Relaxed structures from a DFT study of Cl on O's site in amorphous Ga-Zn oxide (Ga:Zn = 5:1)

They can include metastable forms and reference structures, such as a clean host or a free molecule. Learned potentials proposed many of the starting structures, and made any amorphous part.

A periodic cell (ClGa60O101Zn12, charge +1), relaxed in r2SCAN:
174
Lattice="12.78 0 0 0 12.78 0 0 0 12.78" pbc="T T T"
O 12.04 0.115 0.153
Zn 9.377 3.871 0.153
O 12.11 5.399 0.162
Ga 0.975 6.192 0.341
Ga 9.921 8.711 0.271
O 6.798 5.171 0.41
O 1.765 4.527 0.501
Ga 7.134 9.24 0.637
O 10.725 10.405 0.648
O 4.95 2.161 0.725
O 8.217 2.364 0.812
Ga 12.722 3.615 0.794
O 8.324 7.819 0.838
O 10.933 2.721 0.912
O 0.645 9.556 0.955
O 2.232 12.575 0.963
Zn 4.901 4.216 1.218
Ga 7.959 6.141 1.427
Ga 8.028 12.336 1.357
Zn 4.015 0.505 1.546
O 9.557 5.294 1.495
Ga 4.513 7.476 1.496
Ga 0.542 0.132 1.565
Ga 6.567 2.141 1.608
O 10.986 8.197 1.774
O 7.736 10.582 1.823
O 1.266 6.801 2.027
O 6.023 8.375 2.049
O 3.328 8.851 2.044
O 4.271 5.819 2.105
O 9.497 0.231 2.234
Ga 9.65 2.111 2.243
O 6.671 0.442 2.274
Ga 1.506 8.631 2.255
Ga 11.682 9.929 2.261
O 0.773 1.857 2.36
Zn 10.748 6.426 2.407
O 12.6 4.34 2.585
O 12.368 11.821 2.718
O 6 3.443 2.763
O 4.483 11.878 2.981
O 7.24 6.179 3.138
Ga 1.294 5.353 3.176
O 3.818 1.754 3.257
O 8.688 3.303 3.393
O 0.279 9.103 3.524
Ga 8.513 10.382 3.468
O 10.314 10.578 3.507
Ga 12.375 2.793 3.633
Ga 10.802 12.453 3.591
O 10.939 1.701 3.675
Ga 2.117 1.967 3.768
Ga 6.689 7.896 3.78
Ga 3.959 9.193 3.782
O 2.669 4.344 3.85
Ga 7.077 4.498 3.863
Zn 4.188 5.666 4.043
Ga 5.959 12.624 3.961
O 8.374 8.659 4.056
O 10.717 6.669 4.322
Ga 4.909 2.699 4.438
O 3.411 7.479 4.351
Ga 3.273 12.007 4.363
O 5.589 9.408 4.516
O 7.521 11.632 4.456
O 1.776 0.274 4.588
O 2.669 10.265 4.571
O 6.376 1.544 4.794
O 0.939 2.821 4.913
O 5.433 4.45 4.946
O 0.83 5.879 4.889
Ga 9.301 3.497 5.086
Ga 9.763 8.063 5.128
Ga 0.932 9.784 5.089
Ga 12.192 6.948 5.399
O 8.04 4.763 5.499
O 6.233 7.229 5.491
O 10.453 12.363 5.474
O 4.605 12.519 5.526
Cl 11.299 4.107 5.585
Ga 1.927 4.343 5.688
O 11.374 8.706 5.822
O 3.699 2.574 5.973
O 0.171 11.14 5.962
O 9.021 2.051 6.14
Ga 2.88 7.277 6.093
Ga 0.837 0.045 6.232
O 1.218 8.235 6.172
Ga 7.716 11.339 6.255
O 3.252 5.521 6.399
Ga 5.642 8.856 6.383
Ga 7.24 1.562 6.453
Ga 7.388 6.179 6.482
Zn 11.05 10.662 6.459
Ga 10.462 0.971 6.632
O 8.872 7.334 6.625
O 9.051 10.12 6.556
Ga 3.951 0.94 6.805
O 12.334 1.313 6.843
Zn 4.901 4.33 6.931
O 6.197 10.54 6.96
O 3.942 8.466 7.062
O 12.167 6.424 7.247
O 2.302 0.122 7.337
O 7.346 12.751 7.349
O 6.227 2.712 7.364
O 1.309 4.053 7.426
Ga 8.456 8.795 7.725
O 6.215 5.656 7.819
Ga 0.357 7.907 7.789
Ga 0.026 2.764 7.935
O 6.703 8.312 7.991
O 11.747 11.502 8.302
O 4.606 0.315 8.437
O 9.927 0.986 8.395
Ga 5.841 11.666 8.425
Ga 11.252 5.473 8.531
O 11.265 3.638 8.55
O 1.836 10.321 8.625
Ga 3.289 9.083 8.711
O 4.378 3.741 8.834
O 1.883 7.542 8.797
Ga 2.565 3.703 8.851
O 12.087 8.821 8.902
Ga 2.934 11.999 8.91
Ga 5.862 7.042 8.994
O 1.358 2.308 9.134
O 9.694 6.354 9.064
O 4.3 10.661 9.147
Ga 6.182 3.02 9.151
Ga 0.116 10.451 9.246
Zn 9.65 2.698 9.338
O 7.978 3.763 9.338
O 9.115 9.372 9.298
Ga 10.96 12.7 9.424
O 4.457 7.983 9.811
Zn 10.498 8.157 9.787
Ga 8.407 5.391 10.027
O 6.952 11.412 9.979
O 12.249 5.991 10.055
Ga 1.274 6.461 10.131
O 2.173 4.897 10.271
O 12.17 0.864 10.394
O 2.045 12.541 10.438
O 6.801 6.319 10.458
Ga 8.591 10.633 10.541
O 6.311 1.983 10.643
Ga 1.23 1.434 10.758
O 10.141 11.693 10.774
O 12.77 10.413 11.121
O 9.749 2.063 11.204
O 2.851 2.271 11.358
O 9.579 5.016 11.406
Ga 4.462 8.905 11.448
Zn 7.937 1.567 11.617
Zn 4.669 1.679 11.599
Ga 11.086 6.028 11.578
O 2.868 9.801 11.642
Ga 6.117 11.674 11.649
O 10.771 7.819 11.652
Ga 2.768 4.012 11.819
O 1.318 7.388 11.771
Ga 5.723 5.86 11.906
Ga 11.377 1.642 11.998
O 0.213 2.596 12.047
O 4.49 4.538 12.038
Ga 1.149 9.277 12.028
O 8.485 9.693 12.075
Ga 11.445 11.364 12.102
Zn 2.82 11.783 12.066
O 4.617 12.537 12.109
O 5.789 9.914 12.249
O 4.735 7.368 12.449
O 7.608 12.537 12.372

A periodic cell (ClGa60O101Zn12, charge +1), relaxed in HSE06:
174
Lattice="12.78 0 0 0 12.78 0 0 0 12.78" pbc="T T T"
O 12.043 0.116 0.152
Zn 9.366 3.896 0.183
O 12.095 5.424 0.15
Ga 0.962 6.211 0.333
Ga 9.92 8.724 0.262
O 6.787 5.191 0.409
O 1.741 4.548 0.461
Ga 7.136 9.253 0.637
O 10.747 10.403 0.627
O 4.955 2.156 0.735
Ga 12.69 3.655 0.749
O 8.212 2.372 0.812
O 8.319 7.833 0.832
O 10.922 2.732 0.902
O 0.653 9.543 0.943
O 2.234 12.572 0.961
Zn 4.907 4.218 1.219
Ga 7.934 6.165 1.428
Ga 8.029 12.342 1.356
O 9.53 5.321 1.51
Ga 4.522 7.476 1.495
Ga 0.547 0.123 1.562
Zn 3.984 0.543 1.573
Ga 6.569 2.139 1.618
O 10.974 8.217 1.772
O 7.741 10.59 1.821
O 1.251 6.799 2.023
O 4.274 5.825 2.101
O 6.025 8.378 2.051
O 3.324 8.828 2.063
O 9.498 0.238 2.226
Ga 9.648 2.114 2.241
Ga 1.499 8.627 2.249
O 6.689 0.448 2.284
Ga 11.68 9.942 2.255
O 0.798 1.803 2.404
Zn 10.694 6.471 2.429
O 12.618 4.307 2.556
O 12.363 11.817 2.707
O 6.009 3.445 2.764
O 4.481 11.916 2.989
O 7.223 6.187 3.139
Ga 1.272 5.351 3.167
O 3.807 1.788 3.272
O 8.689 3.303 3.393
O 0.285 9.12 3.514
Ga 8.514 10.385 3.462
O 10.308 10.59 3.492
Ga 12.393 2.766 3.601
Ga 10.802 12.458 3.578
O 10.943 1.701 3.657
Ga 2.116 1.94 3.815
Ga 6.688 7.905 3.783
Ga 3.946 9.163 3.797
O 2.647 4.377 3.867
Ga 7.074 4.504 3.86
Zn 4.176 5.654 4.035
Ga 5.966 12.626 3.961
O 8.37 8.669 4.063
O 10.67 6.666 4.343
O 3.414 7.464 4.372
Ga 3.289 11.987 4.382
Ga 4.913 2.691 4.458
O 5.572 9.4 4.52
O 7.518 11.621 4.456
O 1.801 0.258 4.636
O 2.67 10.254 4.568
O 6.376 1.535 4.802
O 0.931 2.836 4.907
O 5.428 4.446 4.943
O 0.783 5.882 4.872
Ga 9.296 3.5 5.083
Ga 0.935 9.769 5.088
Ga 9.741 8.072 5.154
Ga 12.148 6.926 5.408
O 8.035 4.768 5.491
O 6.245 7.243 5.494
O 10.475 12.367 5.465
O 4.62 12.498 5.536
Cl 11.294 4.093 5.585
Ga 1.882 4.382 5.679
O 11.371 8.691 5.817
O 3.724 2.542 5.987
O 0.186 11.121 5.973
O 9.027 2.046 6.126
Ga 2.886 7.278 6.112
O 1.228 8.233 6.177
Ga 7.718 11.334 6.249
Ga 0.846 0.02 6.263
O 3.222 5.521 6.415
Ga 5.641 8.854 6.386
Ga 7.249 1.558 6.454
Ga 7.38 6.176 6.481
Zn 11.057 10.664 6.456
Ga 10.474 0.974 6.618
O 8.855 7.339 6.644
O 9.05 10.113 6.556
Ga 3.959 0.912 6.809
O 12.348 1.303 6.844
Zn 4.892 4.317 6.929
O 6.219 10.525 6.971
O 3.946 8.468 7.069
O 12.162 6.421 7.251
O 7.356 12.743 7.337
O 2.313 0.106 7.359
O 6.253 2.713 7.368
O 1.305 4.043 7.417
Ga 8.435 8.804 7.731
O 6.203 5.663 7.81
Ga 0.36 7.9 7.781
Ga 0.029 2.759 7.929
O 6.693 8.308 7.999
O 11.762 11.502 8.306
O 4.621 0.297 8.435
O 9.949 0.983 8.38
Ga 5.852 11.654 8.429
O 11.275 3.636 8.544
Ga 11.259 5.465 8.536
O 1.848 10.317 8.648
Ga 3.295 9.083 8.714
Ga 2.564 3.706 8.836
O 4.375 3.723 8.825
O 1.877 7.542 8.796
O 12.092 8.821 8.886
Ga 2.949 11.992 8.926
Ga 5.86 7.037 8.994
O 1.356 2.319 9.134
Ga 6.188 3.02 9.148
O 9.706 6.338 9.08
O 4.309 10.653 9.146
Ga 0.123 10.443 9.242
Zn 9.656 2.692 9.333
O 7.985 3.766 9.334
O 9.108 9.367 9.298
Ga 10.972 12.704 9.419
O 4.459 7.982 9.814
Zn 10.501 8.158 9.772
Ga 8.409 5.384 10.033
O 6.966 11.409 9.978
O 12.252 5.989 10.056
Ga 1.275 6.46 10.128
O 2.183 4.904 10.251
O 12.184 0.849 10.401
O 2.062 12.551 10.442
O 6.792 6.3 10.451
Ga 8.603 10.633 10.539
O 6.314 2.008 10.649
Ga 1.238 1.438 10.75
O 10.156 11.684 10.759
O 0.001 10.41 11.114
O 9.758 2.032 11.186
O 2.846 2.281 11.361
O 9.573 5.012 11.414
Ga 4.47 8.908 11.447
Zn 7.94 1.571 11.621
Zn 4.67 1.682 11.605
Ga 11.071 6.036 11.561
O 10.75 7.819 11.643
Ga 6.13 11.673 11.643
O 2.88 9.798 11.653
Ga 2.764 4.022 11.803
O 1.312 7.393 11.76
Ga 5.713 5.863 11.902
Ga 11.378 1.637 11.994
O 0.202 2.597 12.045
O 4.479 4.55 12.044
Ga 1.161 9.28 12.021
O 8.49 9.708 12.077
Ga 11.46 11.37 12.088
Zn 2.842 11.788 12.069
O 4.633 12.537 12.069
O 5.801 9.914 12.239
O 7.609 12.54 12.376
O 4.742 7.376 12.45

A periodic cell (Ga60O102Zn12), relaxed in r2SCAN:
174
Lattice="12.78 0 0 0 12.78 0 0 0 12.78" pbc="T T T"
O 12.1 0.08 0.036
Zn 9.464 3.866 0.165
O 12.121 5.378 0.24
Ga 0.997 6.145 0.33
Ga 9.969 8.69 0.273
O 6.799 5.205 0.449
O 1.799 4.487 0.533
O 10.776 10.384 0.629
O 4.978 2.197 0.727
Ga 7.194 9.248 0.652
O 8.245 2.395 0.807
O 8.375 7.806 0.824
O 10.978 2.692 0.902
Ga 0.072 3.44 0.938
O 0.69 9.515 0.918
O 2.264 12.575 0.946
Zn 4.896 4.287 1.282
Ga 8.054 12.349 1.366
Ga 0.557 0.153 1.482
Zn 4.045 0.538 1.515
O 9.582 5.268 1.523
Ga 7.997 6.142 1.456
Ga 6.595 2.194 1.607
Ga 4.572 7.524 1.558
O 11.012 8.199 1.802
O 7.809 10.59 1.837
O 1.297 6.773 2.036
O 6.118 8.382 2.059
O 9.532 0.248 2.215
O 0.779 1.931 2.172
Ga 9.691 2.126 2.243
O 4.336 5.891 2.237
O 3.351 8.815 2.189
O 6.724 0.494 2.272
Zn 10.881 6.383 2.309
Ga 1.515 8.611 2.254
Ga 11.719 9.951 2.259
O 12.383 11.864 2.645
O 12.648 4.367 2.67
O 6.021 3.483 2.777
O 4.519 11.952 2.937
O 3.795 1.8 3.235
Ga 1.403 5.356 3.233
O 7.308 6.183 3.176
O 8.721 3.29 3.426
O 0.304 9.196 3.487
Ga 8.555 10.404 3.508
O 10.358 10.611 3.512
O 11.01 1.701 3.629
Ga 2.044 1.953 3.605
Ga 10.848 12.491 3.556
Ga 6.752 7.904 3.804
Ga 12.247 2.989 3.908
O 2.783 4.325 3.864
Ga 7.135 4.495 3.903
Ga 5.965 12.693 3.937
Ga 3.869 9.05 3.987
O 8.449 8.67 4.096
Zn 4.228 5.75 4.204
O 10.735 6.593 4.291
Ga 3.29 12.016 4.296
Ga 4.868 2.762 4.416
O 7.487 11.642 4.443
O 1.766 0.264 4.466
O 5.562 9.348 4.535
O 3.252 7.415 4.577
O 2.686 10.299 4.633
O 6.357 1.61 4.787
O 0.991 2.756 4.899
O 5.499 4.462 4.993
O 0.859 5.658 4.987
Ga 9.446 3.568 5.081
Ga 9.873 8.001 5.111
Ga 0.94 9.795 5.092
O 11.228 3.927 5.242
Ga 11.869 5.653 5.358
O 10.42 12.451 5.424
O 8.16 4.814 5.516
O 6.287 7.219 5.512
O 4.585 12.584 5.481
Ga 2.115 4.162 5.723
O 0.13 11.196 5.876
O 3.662 2.629 5.993
O 11.243 8.9 5.973
Ga 0.846 0.073 6.128
O 9.057 2.165 6.184
O 1.169 8.324 6.228
Ga 7.601 11.407 6.257
Ga 7.255 1.649 6.427
Ga 2.716 7.229 6.403
Ga 5.645 8.843 6.412
Zn 10.969 10.821 6.431
O 3.3 5.473 6.484
Ga 7.469 6.208 6.508
Ga 10.456 1.023 6.62
O 8.938 7.384 6.632
O 8.969 10.268 6.604
Ga 3.917 0.951 6.787
O 12.336 1.318 6.814
Zn 4.979 4.397 6.996
O 6.102 10.582 6.958
O 11.849 6.24 7.109
Ga 12.388 8.016 7.133
O 3.967 8.462 7.091
O 2.272 0.123 7.288
O 7.282 0.057 7.323
O 6.239 2.77 7.376
O 1.31 4.036 7.424
Ga 8.495 8.869 7.694
Ga 0.058 2.725 7.948
O 6.315 5.696 7.864
O 6.754 8.36 7.991
O 11.723 11.361 8.306
O 4.554 0.321 8.426
O 9.93 0.902 8.378
O 11.228 3.562 8.443
Ga 5.773 11.657 8.457
Ga 11.193 5.384 8.603
O 1.838 10.327 8.644
O 2.051 7.479 8.651
Ga 3.255 9.033 8.731
O 12.139 8.563 8.844
Ga 2.583 3.733 8.861
O 4.407 3.764 8.886
Ga 2.88 11.986 8.899
Ga 5.939 7.091 9.025
O 1.411 2.297 9.128
O 9.656 6.313 9.08
Ga 6.184 3.001 9.175
Ga 0.101 10.236 9.162
O 4.267 10.663 9.189
Zn 9.637 2.618 9.312
O 9.163 9.357 9.3
O 7.987 3.723 9.391
Ga 11.02 12.644 9.389
O 4.548 8.014 9.846
Zn 10.492 8.093 9.802
O 12.265 5.906 10.038
Ga 1.275 6.523 9.959
O 6.961 11.403 9.974
Ga 8.407 5.355 10.08
O 12.179 0.929 10.293
O 2.149 4.92 10.26
O 6.831 6.325 10.504
Ga 8.616 10.628 10.529
O 2.061 12.556 10.461
O 6.321 1.943 10.651
Ga 1.26 1.446 10.763
O 10.17 11.686 10.759
O 12.751 10.284 11.05
O 9.765 2.054 11.193
O 2.882 2.303 11.351
O 9.637 4.995 11.413
Ga 4.504 8.927 11.467
Zn 7.956 1.58 11.638
Zn 4.677 1.686 11.615
Ga 11.163 5.988 11.605
O 1.3 7.33 11.71
O 10.812 7.78 11.659
O 2.888 9.78 11.666
Ga 6.147 11.685 11.656
Ga 2.775 4.047 11.799
Ga 11.406 1.642 11.948
Ga 5.729 5.901 11.945
O 0.249 2.576 12.044
Ga 1.168 9.207 11.992
O 4.474 4.604 12.105
O 8.528 9.688 12.067
Ga 11.485 11.305 12.051
Zn 2.849 11.76 12.059
O 4.643 12.54 12.122
O 5.832 9.931 12.276
O 7.641 12.538 12.377
O 4.747 7.406 12.506

A periodic cell (Ga60O102Zn12), relaxed in HSE06:
174
Lattice="12.78 0 0 0 12.78 0 0 0 12.78" pbc="T T T"
O 12.09 0.073 0.035
Zn 9.473 3.885 0.192
O 12.122 5.362 0.22
Ga 0.985 6.137 0.333
Ga 9.968 8.696 0.269
O 6.793 5.225 0.448
O 1.791 4.485 0.516
O 10.794 10.377 0.613
O 4.989 2.193 0.733
Ga 7.195 9.261 0.657
O 8.244 2.401 0.808
O 8.37 7.821 0.828
O 10.974 2.692 0.898
Ga 0.073 3.432 0.929
O 0.697 9.502 0.914
O 2.26 12.577 0.94
Zn 4.906 4.29 1.281
Ga 8.054 12.354 1.369
Ga 0.554 0.151 1.469
Zn 4.029 0.556 1.524
O 9.566 5.297 1.532
Ga 7.981 6.161 1.456
Ga 6.6 2.193 1.617
Ga 4.58 7.527 1.556
O 11.007 8.215 1.8
O 7.809 10.598 1.842
O 1.29 6.763 2.036
O 6.118 8.389 2.066
O 9.53 0.252 2.214
O 0.78 1.917 2.169
Ga 9.691 2.123 2.239
O 4.344 5.898 2.23
Ga 1.51 8.6 2.25
O 3.346 8.797 2.197
O 6.736 0.499 2.284
Zn 10.835 6.421 2.342
Ga 11.719 9.959 2.254
O 12.38 11.867 2.635
O 12.655 4.349 2.657
O 6.025 3.482 2.778
O 4.517 11.976 2.943
O 3.778 1.822 3.239
Ga 1.384 5.348 3.232
O 7.298 6.19 3.176
O 8.719 3.291 3.418
O 0.312 9.206 3.48
Ga 8.556 10.408 3.508
O 10.353 10.623 3.496
Ga 10.849 12.495 3.546
O 11.012 1.703 3.617
Ga 2.029 1.936 3.608
Ga 6.754 7.913 3.809
Ga 12.24 2.993 3.903
O 2.772 4.346 3.873
Ga 7.125 4.502 3.899
Ga 5.968 12.694 3.939
Ga 3.867 9.045 3.986
O 8.45 8.679 4.107
Zn 4.218 5.744 4.19
O 10.723 6.606 4.313
Ga 3.294 12.012 4.303
Ga 4.862 2.756 4.429
O 7.481 11.633 4.448
O 1.773 0.26 4.482
O 5.553 9.341 4.542
O 3.263 7.416 4.584
O 2.689 10.297 4.624
O 6.348 1.605 4.793
O 0.986 2.765 4.884
O 5.491 4.458 4.987
O 0.835 5.65 4.979
Ga 9.431 3.564 5.072
Ga 9.86 8.008 5.136
Ga 0.948 9.789 5.089
O 11.21 3.934 5.221
Ga 11.854 5.651 5.364
O 10.446 12.452 5.418
O 8.153 4.816 5.506
O 6.298 7.23 5.513
O 4.585 12.579 5.482
Ga 2.104 4.173 5.716
O 0.148 11.184 5.885
O 3.669 2.616 5.998
O 11.238 8.899 5.981
Ga 0.849 0.061 6.141
O 9.059 2.155 6.167
O 1.168 8.315 6.225
Ga 7.596 11.401 6.259
Ga 7.257 1.645 6.426
Ga 2.724 7.233 6.397
Ga 5.638 8.84 6.416
Zn 10.976 10.822 6.434
O 3.283 5.476 6.491
Ga 7.463 6.206 6.505
Ga 10.464 1.024 6.609
O 8.926 7.384 6.646
O 8.963 10.265 6.612
Ga 3.915 0.939 6.787
O 12.345 1.319 6.807
Zn 4.974 4.394 6.994
O 6.108 10.574 6.968
O 11.845 6.242 7.109
Ga 12.389 8.015 7.131
O 3.964 8.462 7.097
O 2.273 0.121 7.296
O 7.289 0.054 7.312
O 6.259 2.774 7.377
O 1.318 4.016 7.417
Ga 8.482 8.873 7.701
Ga 0.062 2.721 7.944
O 6.307 5.704 7.857
O 6.747 8.356 7.99
O 11.731 11.364 8.309
O 4.557 0.301 8.416
O 9.95 0.907 8.365
O 11.243 3.567 8.442
Ga 5.769 11.641 8.465
Ga 11.206 5.384 8.607
O 2.048 7.495 8.677
Ga 3.253 9.031 8.736
O 1.841 10.33 8.652
O 12.132 8.574 8.831
Ga 2.584 3.73 8.858
O 4.406 3.749 8.876
Ga 2.883 11.981 8.902
Ga 5.942 7.089 9.027
O 1.403 2.308 9.135
O 9.669 6.298 9.093
Ga 6.192 3.005 9.171
Ga 0.105 10.236 9.161
O 4.264 10.656 9.191
Zn 9.648 2.618 9.311
O 9.148 9.343 9.307
O 7.994 3.727 9.386
Ga 11.023 12.646 9.385
O 4.558 8.017 9.848
Zn 10.493 8.09 9.798
O 12.271 5.913 10.039
Ga 1.283 6.523 9.973
O 6.963 11.4 9.977
Ga 8.414 5.349 10.085
O 12.187 0.911 10.299
O 2.158 4.921 10.252
O 6.828 6.308 10.497
Ga 8.618 10.621 10.529
O 2.074 12.564 10.459
O 6.326 1.964 10.652
O 10.176 11.672 10.744
Ga 1.267 1.446 10.76
O 12.761 10.278 11.047
O 9.774 2.029 11.18
O 2.887 2.311 11.341
O 9.637 4.988 11.419
Ga 4.51 8.928 11.466
Zn 7.96 1.583 11.642
Zn 4.684 1.688 11.619
Ga 11.16 5.985 11.599
O 1.297 7.325 11.721
O 10.793 7.769 11.659
O 2.894 9.774 11.672
Ga 6.156 11.684 11.659
Ga 2.777 4.05 11.793
Ga 11.408 1.633 11.943
Ga 5.725 5.906 11.942
Ga 1.176 9.202 11.992
Ga 11.491 11.302 12.036
O 0.252 2.553 12.051
O 4.468 4.617 12.108
O 8.53 9.699 12.075
Zn 2.862 11.762 12.057
O 4.653 12.539 12.105
O 5.84 9.931 12.272
O 7.638 12.542 12.385
O 4.76 7.414 12.508

A periodic cell (ClGa60O101Zn12, charge -1), relaxed in r2SCAN:
174
Lattice="12.78 0 0 0 12.78 0 0 0 12.78" pbc="T T T"
O 12.084 0.111 0.012
Zn 9.396 3.905 0.241
Ga 9.911 8.751 0.286
O 6.759 5.188 0.359
O 11.959 5.607 0.364
Ga 0.901 6.136 0.418
O 1.681 4.471 0.549
Ga 7.134 9.263 0.589
O 10.742 10.429 0.631
O 4.932 2.094 0.709
O 8.192 2.358 0.713
O 8.296 7.813 0.725
O 10.937 2.703 0.851
O 0.622 9.476 0.923
O 2.252 12.462 0.925
Ga 0.063 3.286 1.037
Zn 4.917 4.244 1.192
Ga 8.044 12.34 1.309
Ga 0.548 0.094 1.445
Ga 7.909 6.17 1.396
Ga 4.511 7.495 1.48
Zn 3.878 0.621 1.575
Ga 6.576 2.115 1.564
O 9.458 5.283 1.611
O 7.772 10.58 1.788
O 10.878 8.235 1.86
O 0.874 1.856 2.048
O 6.019 8.418 1.999
O 4.218 5.839 2.071
O 1.266 6.769 2.096
O 3.32 8.857 2.056
O 9.525 0.208 2.173
Ga 9.718 2.075 2.234
Ga 1.501 8.602 2.246
O 6.706 0.434 2.263
Zn 10.887 6.345 2.267
Ga 11.684 9.939 2.259
O 12.403 11.796 2.627
O 5.93 3.415 2.692
O 12.547 4.314 2.669
O 7.06 6.174 3.041
O 4.425 11.979 2.953
O 3.578 1.817 3.289
O 8.651 3.195 3.315
Ga 1.224 5.327 3.256
Ga 8.535 10.412 3.448
O 11.154 1.647 3.479
O 0.29 9.118 3.506
O 10.334 10.627 3.511
Ga 10.882 12.505 3.542
Ga 1.797 2.021 3.675
Ga 7.08 4.429 3.737
Ga 6.672 7.902 3.742
Ga 3.921 9.21 3.804
O 2.649 4.375 3.911
Ga 5.923 12.653 3.93
Zn 4.187 5.677 4.006
O 8.379 8.658 3.98
Ga 11.839 3.279 4.195
O 10.708 6.508 4.293
Ga 3.171 12.096 4.306
Ga 4.753 2.722 4.415
O 3.402 7.485 4.368
O 7.492 11.643 4.419
O 5.574 9.408 4.486
O 2.639 10.314 4.547
O 1.629 0.324 4.558
O 6.242 1.577 4.765
O 0.764 2.941 4.911
Ga 9.57 3.676 4.923
O 5.411 4.433 4.898
O 0.762 5.825 4.976
Ga 9.774 7.981 4.99
Ga 0.93 9.736 5.1
O 8.094 4.849 5.209
O 10.571 12.419 5.44
Ga 12.102 6.841 5.469
O 6.296 7.262 5.483
O 4.503 12.541 5.491
Ga 1.953 4.298 5.748
O 11.361 8.64 5.724
O 9.043 2.059 5.845
O 3.649 2.629 6.042
O 0.156 11.092 5.964
Ga 2.903 7.267 6.118
Ga 0.735 0.038 6.225
O 1.257 8.234 6.22
Ga 7.7 11.407 6.225
Ga 7.285 1.679 6.331
Ga 7.489 6.137 6.389
Ga 5.682 8.873 6.368
Zn 11.029 10.673 6.396
O 3.265 5.522 6.453
O 9.053 10.206 6.529
Ga 10.429 1.06 6.557
O 8.903 7.386 6.564
Ga 3.858 0.941 6.771
O 12.322 1.383 6.865
Zn 4.985 4.364 6.913
O 6.173 10.599 6.903
O 3.979 8.47 7.056
O 2.236 0.084 7.295
O 7.305 0.072 7.253
Cl 9.56 4.486 7.34
O 12.163 6.381 7.312
O 6.388 2.85 7.354
O 1.35 4.025 7.486
Ga 8.513 8.832 7.673
O 6.305 5.71 7.761
Ga 0.383 7.855 7.821
O 6.746 8.409 7.99
Ga 0.125 2.695 8.098
O 9.899 1.065 8.324
O 11.775 11.573 8.274
O 4.558 0.342 8.391
Ga 5.822 11.716 8.375
Ga 11.235 5.429 8.627
O 1.847 10.316 8.602
Ga 3.308 9.095 8.697
Ga 2.659 3.71 8.847
O 4.468 3.8 8.845
O 12.071 8.874 8.794
Ga 5.935 7.085 8.941
O 1.894 7.536 8.859
Ga 2.911 12.004 8.885
O 11.579 3.606 8.968
O 1.588 2.21 9.125
O 4.305 10.686 9.111
Ga 6.234 3.032 9.165
O 9.17 9.435 9.24
Ga 0.118 10.478 9.197
Zn 9.711 2.796 9.322
O 9.749 6.476 9.302
Ga 10.953 0.007 9.364
O 7.922 3.775 9.665
O 4.495 7.993 9.768
Zn 10.546 8.24 9.817
O 6.977 11.429 9.896
Ga 8.426 5.456 10.145
O 12.272 6.074 10.125
Ga 1.308 6.424 10.189
O 12.208 0.967 10.266
O 2.18 4.841 10.296
O 2.011 12.496 10.425
O 6.78 6.378 10.461
Ga 8.616 10.669 10.487
O 6.286 1.86 10.567
O 10.175 11.72 10.708
Ga 1.263 1.418 10.774
O 9.766 1.978 11.11
O 12.771 10.362 11.079
Ga 4.471 8.896 11.411
O 2.849 2.215 11.476
O 9.604 5.069 11.519
Zn 4.677 1.635 11.573
Zn 7.937 1.61 11.568
Ga 11.094 6.124 11.628
O 2.853 9.749 11.592
Ga 6.142 11.678 11.566
O 10.839 7.937 11.687
O 1.377 7.316 11.842
Ga 11.396 1.695 11.911
Ga 2.706 3.963 11.877
Ga 5.667 5.861 11.86
O 4.607 12.485 11.932
O 0.244 2.599 12.046
Ga 1.137 9.21 12
O 8.5 9.748 12.037
Ga 11.448 11.342 12.042
Zn 2.844 11.722 12.023
O 4.431 4.537 12.052
O 5.803 9.914 12.183
O 7.609 12.536 12.327
O 4.704 7.372 12.429
